Relaxed structures: I4/mcm W5Si3(101) on R-3m Ba3P2O8(0001)

2 cells of W5Si3(101) on 4 of Ba3P2O8(0001), with [010] along [10-10]; the film is strained by +3.4% and +0.6% in the plane and −1.4% along its normal. The learned potential PET-MAD placed the film on the substrate, for up to three pairs of terminations. DFT then relaxed up to 6 Å on each side of the interface, with the rest of the substrate held and the rest of the film rigid, and the same atoms of each slab alone.

The strained slab of I4/mcm W5Si3(101) alone (36 Si and 60 W atoms), relaxed in r2SCAN+rVV10:
96
Lattice="0 9.6562 0 -11.1501 0 0 0 0 25.6" pbc="T T F"
W -11.148 1.426 6.84
W -5.572 6.254 6.84
Si -8.992 0.261 7.381
Si -0.26 3.786 7.378
Si -3.417 5.089 7.381
Si -5.835 8.614 7.377
W -4.383 0.948 7.481
W -9.958 5.776 7.481
Si -1.982 0.186 7.704
W -5.366 3.545 7.71
Si -7.557 5.014 7.702
W -10.941 8.374 7.71
W -8.973 2.878 7.827
W -3.398 7.706 7.827
W -2.521 2.717 8.007
W -8.096 7.545 8.007
W -6.875 0.971 8.574
W -1.3 5.799 8.574
W -0.031 1.373 9.296
W -5.607 6.201 9.295
Si -4.793 2.009 9.727
Si -10.368 6.837 9.727
W -6.808 3.641 9.837
W -9.892 4.319 9.845
W -1.233 8.469 9.837
W -4.317 9.148 9.845
Si -1.245 3.595 9.932
Si -6.82 8.423 9.932
W -3.777 4.319 10.087
W -9.352 9.148 10.087
Si -8.845 1.979 10.273
Si -3.27 6.807 10.273
W -2.538 1.397 10.724
W -8.113 6.225 10.725
W -6.747 0.952 11.387
W -1.173 5.78 11.387
Si -0.38 0.367 11.785
Si -5.955 5.196 11.785
W -11.016 2.852 11.997
W -5.441 7.68 11.997
W -7.989 3.588 12.107
Si -2.416 3.594 12.106
Si -7.991 8.422 12.106
W -2.414 8.416 12.107
W -4.974 2.867 12.219
W -10.55 7.695 12.219
Si -4.475 0.385 12.454
Si -10.05 5.213 12.454
W -9.247 0.924 12.862
W -3.672 5.752 12.862
W -2.324 1.421 13.508
W -7.899 6.249 13.508
Si -7.094 1.962 13.915
Si -1.519 6.79 13.915
Si -3.599 3.588 14.249
W -1.023 4.305 14.18
Si -9.175 8.416 14.249
W -6.598 9.133 14.18
W -9.168 3.585 14.264
W -3.592 8.413 14.264
W -6.154 4.311 14.373
W -0.579 9.14 14.373
Si -0.062 1.939 14.621
Si -5.637 6.767 14.621
W -4.816 1.407 15.023
W -10.39 6.235 15.023
W -9.059 0.903 15.694
W -3.484 5.731 15.694
Si -2.652 0.393 16.053
Si -8.228 5.221 16.053
W -2.193 2.845 16.225
W -7.768 7.673 16.225
W -10.341 3.536 16.447
Si -4.819 3.603 16.394
Si -10.394 8.432 16.394
W -4.766 8.364 16.447
W -7.316 2.866 16.503
W -1.741 7.695 16.503
Si -6.775 0.393 16.817
Si -1.2 5.221 16.817
W -0.389 0.962 17.273
W -5.965 5.791 17.273
W -4.56 1.468 17.712
W -10.135 6.296 17.712
W -3.273 4.157 18.207
W -8.848 8.985 18.207
Si -9.354 1.884 18.316
Si -3.779 6.712 18.316
W -8.441 4.257 18.43
W -2.866 9.085 18.43
W -0.433 3.521 18.539
W -6.008 8.349 18.539
Si -5.903 3.544 18.65
Si -0.328 8.372 18.65
Si -2.297 1.879 18.827
Si -7.872 6.707 18.827
